Relaxed structures from a DFT study of an adlayer of OH on Ni-terminated δ-Ni2Si(100) (axes b < a < c)

They can include metastable forms and reference structures, such as a clean host or a free molecule. Learned potentials proposed many of the starting structures, and made any amorphous part.

A slab (H8Ni48O8Si24), relaxed in rev-vdW-DF2 with the first 32 atoms held:
88
Lattice="10.2355 0 0 -0.551 10.2207 0 0 0 22.5" pbc="T T F"
Ni 0.311 1.679 6
Ni 7.85 4.234 6
Ni 5.154 6.789 6
Ni 2.457 9.344 6
Ni 4.737 0.949 6.646
Ni 2.041 3.504 6.646
Ni 9.58 6.059 6.646
Ni 6.883 8.614 6.646
Si 9.008 0.055 6.872
Si 6.311 2.61 6.872
Si 3.615 5.165 6.872
Si 0.918 7.72 6.872
Si 2.542 1.332 7.232
Si -0.155 3.887 7.232
Si 7.384 6.443 7.232
Si 4.687 8.998 7.232
Ni 8.507 2.226 7.459
Ni 5.81 4.782 7.459
Ni 3.114 7.337 7.459
Ni 0.417 9.892 7.459
Ni 6.777 0.401 8.104
Ni 4.081 2.956 8.104
Ni 1.384 5.511 8.104
Ni 8.923 8.067 8.104
Ni 0.762 2.154 8.508
Ni 8.3 4.709 8.508
Ni 5.604 7.264 8.508
Ni 2.907 9.819 8.508
Ni 9.268 0.329 9.154
Ni 6.571 2.884 9.154
Ni 3.874 5.439 9.154
Ni 1.178 7.994 9.154
Si 2.298 3.757 9.297
Si 7.145 8.903 9.31
Si 5.004 1.216 9.373
Si 9.834 6.322 9.401
Si 6.058 5.014 9.749
Si 8.691 2.493 9.789
Si 3.338 7.612 9.755
Si 0.632 10.137 9.77
Ni 2.781 1.565 9.915
Ni 0.094 4.117 9.9
Ni 7.615 6.726 9.872
Ni 4.943 9.235 9.915
Ni 1.769 5.923 10.524
Ni 9.329 8.408 10.54
Ni 7.194 0.807 10.568
Ni 4.472 3.288 10.668
Ni 8.062 4.51 10.969
Ni 5.322 6.92 11.095
Ni 2.509 9.46 11.071
Ni 0.15 1.747 11.166
Ni 1.982 3.37 11.508
Ni 7.01 8.704 11.549
Ni 4.713 0.887 11.609
Si 3.72 5.306 11.628
Ni 9.722 6.102 11.702
Ni 0.328 9.767 12.046
Ni 8.003 2.444 12.132
Ni 5.931 4.668 12.061
Ni 3.073 7.385 12.11
Si 8.962 0.22 12.331
Si 2.428 1.248 12.306
Si -0.17 3.88 12.3
Si 7.4 6.456 12.262
Si 4.731 8.937 12.288
Si 0.927 7.6 12.705
Si 5.754 2.515 12.777
Ni 1.655 5.338 12.908
Ni 6.707 0.443 13.029
Ni 8.893 8.15 13.032
Ni 3.721 3.822 13.207
O 9.389 3.328 13.808
O 8.547 0.454 14.048
O 2.535 1.311 14.016
O 7.522 6.868 13.969
O 5.128 9.068 14.017
H 8.957 4.051 14.306
H 6.736 7.366 14.287
O 0.333 7.924 14.34
H 8.829 1.344 14.363
H 2.104 2.115 14.388
O 5.078 2.798 14.386
O 2.26 4.281 14.439
H 4.364 9.336 14.564
H 4.538 2.037 14.692
H 0.6 8.799 14.688
H 2.63 4.833 15.152

A slab (H8Ni48O8Si24), relaxed in rev-vdW-DF2 with the first 32 atoms held:
88
Lattice="10.2355 0 0 -0.551 10.2207 0 0 0 22.5" pbc="T T F"
Ni 0.311 1.679 6
Ni 7.85 4.234 6
Ni 5.154 6.789 6
Ni 2.457 9.344 6
Ni 4.737 0.949 6.646
Ni 2.041 3.504 6.646
Ni 9.58 6.059 6.646
Ni 6.883 8.614 6.646
Si 9.008 0.055 6.872
Si 6.311 2.61 6.872
Si 3.615 5.165 6.872
Si 0.918 7.72 6.872
Si 2.542 1.332 7.232
Si -0.155 3.887 7.232
Si 7.384 6.443 7.232
Si 4.687 8.998 7.232
Ni 8.507 2.226 7.459
Ni 5.81 4.782 7.459
Ni 3.114 7.337 7.459
Ni 0.417 9.892 7.459
Ni 6.777 0.401 8.104
Ni 4.081 2.956 8.104
Ni 1.384 5.511 8.104
Ni 8.923 8.067 8.104
Ni 0.762 2.154 8.508
Ni 8.3 4.709 8.508
Ni 5.604 7.264 8.508
Ni 2.907 9.819 8.508
Ni 9.268 0.329 9.154
Ni 6.571 2.884 9.154
Ni 3.874 5.439 9.154
Ni 1.178 7.994 9.154
Si 2.291 3.774 9.276
Si 7.133 8.885 9.276
Si 4.991 1.219 9.439
Si 9.834 6.33 9.439
Si 8.715 2.491 9.774
Si 6.073 4.988 9.787
Si 3.322 7.601 9.774
Si 0.679 10.099 9.787
Ni 2.777 1.602 9.91
Ni 0.085 4.138 9.91
Ni 7.619 6.712 9.91
Ni 4.928 9.248 9.91
Ni 7.107 0.876 10.619
Ni 4.522 3.342 10.587
Ni 1.714 5.986 10.619
Ni 9.364 8.453 10.587
Ni 0.404 1.703 10.96
Ni 8.016 4.42 11.027
Ni 5.246 6.813 10.96
Ni 2.623 9.53 11.027
Ni 1.971 3.498 11.495
Ni 6.814 8.608 11.495
Si 9.058 0.079 11.761
Ni 4.766 1.009 11.791
Si 3.665 5.189 11.761
Ni 9.608 6.119 11.791
Ni 8.444 2.255 12.085
Ni 3.05 7.365 12.085
Ni 5.848 4.659 12.205
Ni 0.455 9.769 12.205
Si 2.559 1.407 12.302
Si -0.119 3.962 12.32
Si 7.401 6.518 12.302
Si 4.723 9.072 12.32
Si 6.203 2.469 12.723
Si 0.81 7.579 12.723
Ni 3.897 3.19 13.022
Ni 8.739 8.3 13.022
Ni 7.106 0.178 13.111
Ni 1.712 5.289 13.111
O 1.747 0.839 13.757
O 9.564 3.118 13.758
O 6.589 5.95 13.757
O 4.171 8.228 13.758
H 0.027 2.501 14.073
H 4.87 7.611 14.073
O 6.629 1.934 14.35
O 2.699 4.04 14.346
O 1.236 7.044 14.35
O 7.541 9.151 14.346
H 2.354 0.424 14.401
H 7.196 5.535 14.401
H 7.471 2.334 14.653
H 2.078 7.444 14.653
H 3.211 4.589 14.968
H 8.052 9.699 14.968

A slab (H8Ni48O8Si24), relaxed in rev-vdW-DF2 with the first 32 atoms held:
88
Lattice="10.2355 0 0 -0.551 10.2207 0 0 0 22.5" pbc="T T F"
Ni 0.311 1.679 6
Ni 7.85 4.234 6
Ni 5.154 6.789 6
Ni 2.457 9.344 6
Ni 4.737 0.949 6.646
Ni 2.041 3.504 6.646
Ni 9.58 6.059 6.646
Ni 6.883 8.614 6.646
Si 9.008 0.055 6.872
Si 6.311 2.61 6.872
Si 3.615 5.165 6.872
Si 0.918 7.72 6.872
Si 2.542 1.332 7.232
Si -0.155 3.887 7.232
Si 7.384 6.443 7.232
Si 4.687 8.998 7.232
Ni 8.507 2.226 7.459
Ni 5.81 4.782 7.459
Ni 3.114 7.337 7.459
Ni 0.417 9.892 7.459
Ni 6.777 0.401 8.104
Ni 4.081 2.956 8.104
Ni 1.384 5.511 8.104
Ni 8.923 8.067 8.104
Ni 0.762 2.154 8.508
Ni 8.3 4.709 8.508
Ni 5.604 7.264 8.508
Ni 2.907 9.819 8.508
Ni 9.268 0.329 9.154
Ni 6.571 2.884 9.154
Ni 3.874 5.439 9.154
Ni 1.178 7.994 9.154
Si 2.296 3.759 9.303
Si 7.144 8.899 9.312
Si 5.004 1.215 9.368
Si 9.836 6.319 9.414
Si 3.342 7.612 9.75
Si 8.694 2.507 9.761
Si 6.066 5.015 9.758
Si 0.631 10.148 9.761
Ni 2.784 1.573 9.913
Ni 0.099 4.125 9.913
Ni 7.62 6.731 9.875
Ni 4.934 9.226 9.918
Ni 7.19 0.77 10.534
Ni 1.786 5.933 10.513
Ni 9.343 8.405 10.538
Ni 4.47 3.292 10.682
Ni 8.093 4.555 11.015
Ni 5.357 6.92 11.106
Ni 2.485 9.464 11.07
Ni 0.115 1.784 11.167
Ni 1.965 3.4 11.518
Ni 4.714 0.882 11.602
Si 3.745 5.315 11.625
Ni 7.033 8.729 11.56
Ni 9.77 6.114 11.72
Ni 7.89 2.49 12.03
Ni 0.298 9.823 12.027
Ni 5.947 4.657 12.084
Ni 3.115 7.404 12.092
Si 2.435 1.267 12.282
Si 7.422 6.476 12.278
Si 4.763 8.949 12.299
Si 8.952 0.285 12.357
Si 9.982 3.825 12.376
Si 0.959 7.675 12.648
Si 5.677 2.522 12.824
Ni 1.688 5.408 12.868
Ni 6.707 0.488 13.02
Ni 8.914 8.185 13.02
Ni 3.668 3.884 13.257
O 8.551 0.625 14.046
O 2.537 1.249 14.005
O 9.835 3.423 14.02
O 7.549 6.915 13.97
O 5.161 9.088 14.025
H 8.835 1.533 14.315
H 6.764 7.416 14.284
O 0.4 8.001 14.295
H 1.935 1.909 14.407
O 4.958 2.777 14.408
H 0.34 3.812 14.546
O 2.179 4.404 14.476
H 0.664 8.882 14.628
H 4.398 9.346 14.577
H 4.371 2.028 14.661
H 2.546 4.98 15.17

A slab (H10Ni48O10Si24), relaxed in rev-vdW-DF2 with the first 32 atoms held:
92
Lattice="10.2355 0 0 -0.551 10.2207 0 0 0 22.5" pbc="T T F"
Ni 0.311 1.679 6
Ni 7.85 4.234 6
Ni 5.154 6.789 6
Ni 2.457 9.344 6
Ni 4.737 0.949 6.646
Ni 2.041 3.504 6.646
Ni 9.58 6.059 6.646
Ni 6.883 8.614 6.646
Si 9.008 0.055 6.872
Si 6.311 2.61 6.872
Si 3.615 5.165 6.872
Si 0.918 7.72 6.872
Si 2.542 1.332 7.232
Si -0.155 3.887 7.232
Si 7.384 6.443 7.232
Si 4.687 8.998 7.232
Ni 8.507 2.226 7.459
Ni 5.81 4.782 7.459
Ni 3.114 7.337 7.459
Ni 0.417 9.892 7.459
Ni 6.777 0.401 8.104
Ni 4.081 2.956 8.104
Ni 1.384 5.511 8.104
Ni 8.923 8.067 8.104
Ni 0.762 2.154 8.508
Ni 8.3 4.709 8.508
Ni 5.604 7.264 8.508
Ni 2.907 9.819 8.508
Ni 9.268 0.329 9.154
Ni 6.571 2.884 9.154
Ni 3.874 5.439 9.154
Ni 1.178 7.994 9.154
Si 2.309 3.75 9.266
Si 9.818 6.324 9.311
Si 7.121 8.86 9.349
Si 4.968 1.221 9.42
Si 8.713 2.49 9.776
Si 6.096 5.025 9.751
Si 3.334 7.626 9.755
Si 0.649 10.121 9.805
Ni 0.126 4.137 9.867
Ni 2.769 1.584 9.976
Ni 7.644 6.7 10.047
Ni 4.909 9.257 9.971
Ni 7.072 0.877 10.57
Ni 4.57 3.315 10.606
Ni 1.78 5.988 10.573
Ni 9.378 8.426 10.647
Ni 8.072 4.367 10.945
Ni 5.259 6.897 10.896
Ni 0.354 1.775 11.002
Ni 2.47 9.458 11.12
Ni 2.044 3.494 11.506
Si 8.985 0.206 11.643
Ni 9.696 6.025 11.584
Ni 6.9 8.591 11.628
Si 3.704 5.189 11.68
Ni 4.631 1.015 11.768
Ni 5.926 4.74 12.033
Ni 3.176 7.313 12.086
Ni 8.325 2.313 12.178
Si 0.947 7.633 12.24
Si -0.114 3.905 12.276
Si 4.724 9.102 12.346
Ni 0.307 9.813 12.316
Si 2.392 1.368 12.45
Si 6.091 2.539 12.684
Si 7.904 6.865 12.719
Ni 6.878 0.381 12.955
Ni 1.637 5.33 13.025
Ni 3.906 3.398 13.068
O 6.667 5.882 13.48
Ni 8.393 9.389 13.568
O 4.133 8.208 13.735
O 9.528 3.206 13.756
O 0.993 7.129 13.964
O 2.106 1.601 14.127
H -0.064 2.561 14.124
H 4.839 7.627 14.091
O 8.554 7.33 14.232
O -0.044 9.691 14.238
O 5.529 2.927 14.334
H 7 5.418 14.275
H 9.54 7.24 14.325
H 2.239 2.548 14.442
O 2.528 4.162 14.387
H 1.524 7.738 14.52
H 0.822 0.343 14.559
O 6.89 10.019 14.68
H 5.339 2.118 14.851
H 2.959 4.662 15.102
H 7.769 0.551 15.205

A slab (H10Ni48O10Si24), relaxed in rev-vdW-DF2 with the first 32 atoms held:
92
Lattice="10.2355 0 0 -0.551 10.2207 0 0 0 22.5" pbc="T T F"
Ni 0.311 1.679 6
Ni 7.85 4.234 6
Ni 5.154 6.789 6
Ni 2.457 9.344 6
Ni 4.737 0.949 6.646
Ni 2.041 3.504 6.646
Ni 9.58 6.059 6.646
Ni 6.883 8.614 6.646
Si 9.008 0.055 6.872
Si 6.311 2.61 6.872
Si 3.615 5.165 6.872
Si 0.918 7.72 6.872
Si 2.542 1.332 7.232
Si -0.155 3.887 7.232
Si 7.384 6.443 7.232
Si 4.687 8.998 7.232
Ni 8.507 2.226 7.459
Ni 5.81 4.782 7.459
Ni 3.114 7.337 7.459
Ni 0.417 9.892 7.459
Ni 6.777 0.401 8.104
Ni 4.081 2.956 8.104
Ni 1.384 5.511 8.104
Ni 8.923 8.067 8.104
Ni 0.762 2.154 8.508
Ni 8.3 4.709 8.508
Ni 5.604 7.264 8.508
Ni 2.907 9.819 8.508
Ni 9.268 0.329 9.154
Ni 6.571 2.884 9.154
Ni 3.874 5.439 9.154
Ni 1.178 7.994 9.154
Si 4.978 1.214 9.338
Si 2.307 3.754 9.292
Si 7.135 8.859 9.339
Si 9.824 6.334 9.397
Si 8.704 2.511 9.779
Si 6.095 5.016 9.78
Si 3.32 7.615 9.765
Si 0.63 10.117 9.814
Ni 2.785 1.564 9.929
Ni 0.124 4.145 9.882
Ni 4.918 9.232 9.912
Ni 7.647 6.714 10.046
Ni 7.078 0.85 10.524
Ni 1.781 5.964 10.548
Ni 4.562 3.244 10.716
Ni 9.395 8.43 10.69
Ni 8.116 4.431 10.946
Ni 5.247 6.904 10.91
Ni 0.313 1.801 10.986
Ni 2.417 9.411 11.097
Ni 2.054 3.396 11.511
Si 8.953 0.258 11.631
Ni 4.715 0.835 11.602
Si 3.739 5.221 11.605
Ni 6.927 8.591 11.622
Ni 9.766 6.064 11.705
Ni 5.95 4.678 12.074
Ni 3.116 7.294 12.119
Ni 8.179 2.362 12.158
Si 2.545 1.263 12.312
Si -0.116 3.871 12.318
Si 4.752 8.962 12.325
Ni 0.275 9.887 12.312
Si 0.952 7.681 12.552
Si 5.875 2.476 12.684
Si 7.947 6.911 12.761
Ni 6.818 0.378 12.915
Ni 1.654 5.298 12.897
Ni 3.7 3.811 13.278
O 6.727 5.868 13.461
Ni 8.339 9.449 13.55
O 9.46 3.125 13.754
O 4.139 8.17 13.751
O 2.662 1.498 13.996
H 9.938 2.315 14.039
H 4.799 7.552 14.131
O 0.367 0.034 14.238
O 5.211 2.801 14.283
H 7.026 5.456 14.297
O 8.484 7.445 14.302
O 0.856 7.723 14.319
H 1.859 1.075 14.403
O 2.439 4.683 14.524
H 9.465 7.366 14.474
O 6.81 10.039 14.644
H 4.753 2.024 14.67
H 1.512 7.135 14.742
H 0.241 9.511 14.721
H 1.933 3.982 14.975
H 7.636 0.588 15.177

A slab (H10Ni48O10Si24), relaxed in rev-vdW-DF2 with the first 32 atoms held:
92
Lattice="10.2355 0 0 -0.551 10.2207 0 0 0 22.5" pbc="T T F"
Ni 0.311 1.679 6
Ni 7.85 4.234 6
Ni 5.154 6.789 6
Ni 2.457 9.344 6
Ni 4.737 0.949 6.646
Ni 2.041 3.504 6.646
Ni 9.58 6.059 6.646
Ni 6.883 8.614 6.646
Si 9.008 0.055 6.872
Si 6.311 2.61 6.872
Si 3.615 5.165 6.872
Si 0.918 7.72 6.872
Si 2.542 1.332 7.232
Si -0.155 3.887 7.232
Si 7.384 6.443 7.232
Si 4.687 8.998 7.232
Ni 8.507 2.226 7.459
Ni 5.81 4.782 7.459
Ni 3.114 7.337 7.459
Ni 0.417 9.892 7.459
Ni 6.777 0.401 8.104
Ni 4.081 2.956 8.104
Ni 1.384 5.511 8.104
Ni 8.923 8.067 8.104
Ni 0.762 2.154 8.508
Ni 8.3 4.709 8.508
Ni 5.604 7.264 8.508
Ni 2.907 9.819 8.508
Ni 9.268 0.329 9.154
Ni 6.571 2.884 9.154
Ni 3.874 5.439 9.154
Ni 1.178 7.994 9.154
Si 2.309 3.761 9.3
Si 7.128 8.858 9.347
Si 4.977 1.216 9.355
Si 9.824 6.326 9.355
Si 8.712 2.507 9.766
Si 6.092 5.019 9.777
Si 3.331 7.613 9.753
Si 0.642 10.126 9.798
Ni 2.783 1.581 9.947
Ni 0.121 4.142 9.886
Ni 4.916 9.24 9.938
Ni 7.653 6.706 10.029
Ni 7.075 0.868 10.528
Ni 4.566 3.306 10.631
Ni 1.784 5.968 10.57
Ni 9.407 8.428 10.707
Ni 8.074 4.394 10.949
Ni 5.245 6.875 10.905
Ni 0.328 1.786 10.979
Ni 2.432 9.425 11.126
Ni 2.021 3.46 11.535
Si 8.951 0.196 11.599
Ni 4.713 0.941 11.641
Ni 9.728 6.023 11.648
Ni 6.89 8.546 11.626
Si 3.693 5.144 11.745
Ni 8.271 2.313 12.135
Ni 5.92 4.71 12.075
Ni 3.157 7.274 12.076
Si 2.488 1.266 12.301
Si -0.126 3.861 12.336
Si 0.943 7.703 12.289
Si 4.701 9.03 12.323
Ni 0.268 9.908 12.375
Si 6.041 2.507 12.684
Si 7.963 6.891 12.771
Ni 6.841 0.357 12.906
Ni 1.57 5.347 13.03
Ni 3.827 3.354 13.149
O 6.738 5.866 13.49
Ni 8.325 9.352 13.519
O 9.465 3.039 13.734
O 4.09 8.223 13.764
O 2.851 1.582 13.967
H 9.928 2.205 14.009
O 1.04 7.311 14.046
O 0.173 0.23 14.198
H 4.798 7.671 14.16
O 5.559 2.893 14.341
H 7.059 5.397 14.287
O 8.591 7.389 14.304
O 2.524 4.319 14.396
H 9.57 7.281 14.421
H 2.154 2.054 14.47
H 1.818 7.746 14.455
O 6.807 9.972 14.636
H 5.312 2.093 14.848
H 0.118 9.998 14.905
H 2.988 4.921 15.005
H 7.71 0.492 15.165

A slab (H10Ni48O10Si24), relaxed in rev-vdW-DF2 with the first 32 atoms held:
92
Lattice="10.2355 0 0 -0.551 10.2207 0 0 0 22.5" pbc="T T F"
Ni 0.311 1.679 6
Ni 7.85 4.234 6
Ni 5.154 6.789 6
Ni 2.457 9.344 6
Ni 4.737 0.949 6.646
Ni 2.041 3.504 6.646
Ni 9.58 6.059 6.646
Ni 6.883 8.614 6.646
Si 9.008 0.055 6.872
Si 6.311 2.61 6.872
Si 3.615 5.165 6.872
Si 0.918 7.72 6.872
Si 2.542 1.332 7.232
Si -0.155 3.887 7.232
Si 7.384 6.443 7.232
Si 4.687 8.998 7.232
Ni 8.507 2.226 7.459
Ni 5.81 4.782 7.459
Ni 3.114 7.337 7.459
Ni 0.417 9.892 7.459
Ni 6.777 0.401 8.104
Ni 4.081 2.956 8.104
Ni 1.384 5.511 8.104
Ni 8.923 8.067 8.104
Ni 0.762 2.154 8.508
Ni 8.3 4.709 8.508
Ni 5.604 7.264 8.508
Ni 2.907 9.819 8.508
Ni 9.268 0.329 9.154
Ni 6.571 2.884 9.154
Ni 3.874 5.439 9.154
Ni 1.178 7.994 9.154
Si 2.311 3.756 9.292
Si 9.822 6.328 9.293
Si 7.126 8.864 9.349
Si 4.976 1.215 9.383
Si 8.714 2.494 9.777
Si 6.084 5.022 9.764
Si 3.33 7.607 9.766
Si 0.648 10.126 9.802
Ni 0.117 4.147 9.866
Ni 2.773 1.574 9.974
Ni 7.646 6.704 9.999
Ni 4.914 9.241 9.959
Ni 7.089 0.868 10.553
Ni 4.538 3.33 10.555
Ni 1.788 5.971 10.602
Ni 9.395 8.456 10.675
Ni 8.043 4.376 10.93
Ni 5.236 6.854 10.909
Ni 0.345 1.774 11.008
Ni 2.445 9.417 11.135
Ni 2.019 3.489 11.517
Si 8.977 0.177 11.638
Ni 9.699 6.079 11.559
Ni 6.888 8.518 11.622
Ni 4.694 0.943 11.677
Si 3.655 5.114 11.842
Ni 5.87 4.666 12.053
Ni 3.169 7.264 12.106
Ni 8.34 2.283 12.172
Si -0.189 3.955 12.238
Si 0.949 7.674 12.274
Si 4.715 9.03 12.333
Si 2.421 1.306 12.361
Ni 0.298 9.865 12.405
Si 6.135 2.468 12.658
Si 7.934 6.828 12.752
Ni 6.885 0.317 12.926
Ni 3.947 3.151 13.007
Ni 1.563 5.288 13.084
O 6.724 5.783 13.457
Ni 8.357 9.245 13.509
O 9.322 3.391 13.689
O 4.088 8.224 13.771
O 2.693 1.887 13.964
O 1.062 7.201 14.029
H 7.071 5.28 14.223
H 4.785 7.667 14.179
H 2.091 2.664 14.325
O 5.583 2.865 14.305
O 8.578 7.255 14.298
O -0.276 10.083 14.267
H 10.036 3.254 14.37
H 9.554 7.133 14.401
H 1.846 7.622 14.442
O 1.459 4.046 14.606
O 6.877 9.93 14.645
H 5.373 2.071 14.836
H 0.181 9.456 14.855
H 7.843 0.435 15.149
H 1.738 4.468 15.436

A slab (H12Ni48O12Si24), relaxed in rev-vdW-DF2 with the first 32 atoms held:
96
Lattice="10.2355 0 0 -0.551 10.2207 0 0 0 22.5" pbc="T T F"
Ni 0.311 1.679 6
Ni 7.85 4.234 6
Ni 5.154 6.789 6
Ni 2.457 9.344 6
Ni 4.737 0.949 6.646
Ni 2.041 3.504 6.646
Ni 9.58 6.059 6.646
Ni 6.883 8.614 6.646
Si 9.008 0.055 6.872
Si 6.311 2.61 6.872
Si 3.615 5.165 6.872
Si 0.918 7.72 6.872
Si 2.542 1.332 7.232
Si -0.155 3.887 7.232
Si 7.384 6.443 7.232
Si 4.687 8.998 7.232
Ni 8.507 2.226 7.459
Ni 5.81 4.782 7.459
Ni 3.114 7.337 7.459
Ni 0.417 9.892 7.459
Ni 6.777 0.401 8.104
Ni 4.081 2.956 8.104
Ni 1.384 5.511 8.104
Ni 8.923 8.067 8.104
Ni 0.762 2.154 8.508
Ni 8.3 4.709 8.508
Ni 5.604 7.264 8.508
Ni 2.907 9.819 8.508
Ni 9.268 0.329 9.154
Ni 6.571 2.884 9.154
Ni 3.874 5.439 9.154
Ni 1.178 7.994 9.154
Si 2.31 3.767 9.322
Si 9.831 6.321 9.312
Si 7.101 8.854 9.309
Si 4.954 1.199 9.392
Si 8.697 2.514 9.777
Si 6.137 4.998 9.757
Si 3.349 7.65 9.757
Si 0.647 10.134 9.797
Ni 0.126 4.151 9.882
Ni 2.759 1.599 9.975
Ni 7.681 6.689 10.048
Ni 4.899 9.238 10.028
Ni 7.016 0.87 10.535
Ni 1.835 6 10.546
Ni 4.554 3.314 10.599
Ni 9.441 8.42 10.694
Ni 5.291 6.811 10.835
Ni 0.313 1.799 10.957
Ni 8.176 4.387 11.049
Ni 2.413 9.461 11.19
Si 8.919 0.152 11.527
Ni 6.876 8.558 11.528
Ni 1.897 3.554 11.585
Ni 9.845 6.061 11.565
Ni 4.601 0.994 11.714
Si 3.692 5.168 11.691
Ni 5.939 4.703 12.033
Ni 8.246 2.212 12.147
Ni 3.282 7.339 12.051
Si 1.048 7.756 12.265
Ni 0.234 9.946 12.332
Si 2.358 1.446 12.359
Si 6.057 2.489 12.638
Si 9.993 3.772 12.624
Si 8 6.894 12.617
Ni 6.667 0.231 12.889
Ni 1.772 5.503 13.05
Ni 3.897 3.389 13.055
Si 4.052 9.426 13.177
O 6.742 5.927 13.389
Ni 8.242 9.283 13.433
H 5.353 7.463 13.454
O 4.448 7.808 13.632
O 9.428 2.57 13.766
H 9.896 1.685 13.95
O 0.035 4.871 13.953
O 1.112 7.563 14.015
O 0.07 0.135 14.14
O 2.443 1.663 14.083
H 7.03 5.556 14.249
O 8.631 7.351 14.163
O 5.59 2.856 14.304
H 9.612 7.291 14.288
O 2.759 4.339 14.429
H 1.786 8.168 14.419
H 2.354 2.585 14.451
H 3.233 0.295 14.604
O 3.157 9.645 14.575
O 6.75 9.871 14.585
H 5.391 2.058 14.833
H 0.272 4.399 14.779
H 0.044 9.999 14.879
H 3.36 4.83 15.017
H 7.671 0.415 15.067

A slab (H12Ni48O12Si24), relaxed in rev-vdW-DF2 with the first 32 atoms held:
96
Lattice="10.2355 0 0 -0.551 10.2207 0 0 0 22.5" pbc="T T F"
Ni 0.311 1.679 6
Ni 7.85 4.234 6
Ni 5.154 6.789 6
Ni 2.457 9.344 6
Ni 4.737 0.949 6.646
Ni 2.041 3.504 6.646
Ni 9.58 6.059 6.646
Ni 6.883 8.614 6.646
Si 9.008 0.055 6.872
Si 6.311 2.61 6.872
Si 3.615 5.165 6.872
Si 0.918 7.72 6.872
Si 2.542 1.332 7.232
Si -0.155 3.887 7.232
Si 7.384 6.443 7.232
Si 4.687 8.998 7.232
Ni 8.507 2.226 7.459
Ni 5.81 4.782 7.459
Ni 3.114 7.337 7.459
Ni 0.417 9.892 7.459
Ni 6.777 0.401 8.104
Ni 4.081 2.956 8.104
Ni 1.384 5.511 8.104
Ni 8.923 8.067 8.104
Ni 0.762 2.154 8.508
Ni 8.3 4.709 8.508
Ni 5.604 7.264 8.508
Ni 2.907 9.819 8.508
Ni 9.268 0.329 9.154
Ni 6.571 2.884 9.154
Ni 3.874 5.439 9.154
Ni 1.178 7.994 9.154
Si 2.306 3.772 9.308
Si 9.835 6.327 9.323
Si 7.087 8.862 9.33
Si 4.965 1.185 9.41
Si 3.361 7.646 9.745
Si 8.694 2.521 9.775
Si 6.145 4.981 9.783
Si 0.644 10.128 9.803
Ni 2.765 1.594 9.938
Ni 0.113 4.157 9.854
Ni 7.684 6.704 10.009
Ni 4.885 9.222 10.141
Ni 7.034 0.843 10.51
Ni 1.839 6.001 10.543
Ni 4.499 3.343 10.553
Ni 9.458 8.416 10.709
Ni 5.321 6.768 10.86
Ni 0.303 1.803 10.959
Ni 8.163 4.416 11.034
Ni 2.44 9.493 11.207
Si 8.922 0.161 11.547
Ni 1.864 3.563 11.55
Ni 9.865 6.045 11.587
Ni 6.926 8.52 11.564
Ni 4.651 1.105 11.746
Si 3.721 5.162 11.69
Ni 3.287 7.348 12.029
Ni 8.19 2.236 12.107
Ni 5.907 4.585 12.102
Si 2.375 1.417 12.258
Si 1.057 7.764 12.277
Ni 0.235 9.956 12.35
Si 9.985 3.783 12.617
Si 8.024 6.854 12.651
Ni 6.667 0.206 12.859
Si 6.058 2.482 12.978
Ni 1.863 5.503 13.046
Ni 3.837 3.349 13.097
Si 4.029 9.441 13.098
H 5.384 7.546 13.252
O 6.823 5.809 13.402
Ni 8.248 9.347 13.477
O 4.512 7.843 13.61
O 9.351 2.616 13.755
H 9.788 1.728 13.965
O 2.653 1.82 13.972
O 0.177 4.827 13.962
O 1.096 7.618 14.025
O 0.127 0.205 14.168
H 7.128 5.4 14.239
O 8.624 7.387 14.187
H 9.607 7.34 14.318
H 1.886 2.21 14.437
O 3.106 4.669 14.358
H 1.771 8.229 14.419
O 3.179 9.655 14.532
H 3.327 0.334 14.588
O 6.197 2.665 14.649
H 3.772 5.344 14.59
O 6.748 9.986 14.602
H 0.288 4.369 14.82
H 0.02 10.006 14.926
H 6.253 9.253 15.013
H 6.619 1.892 15.081
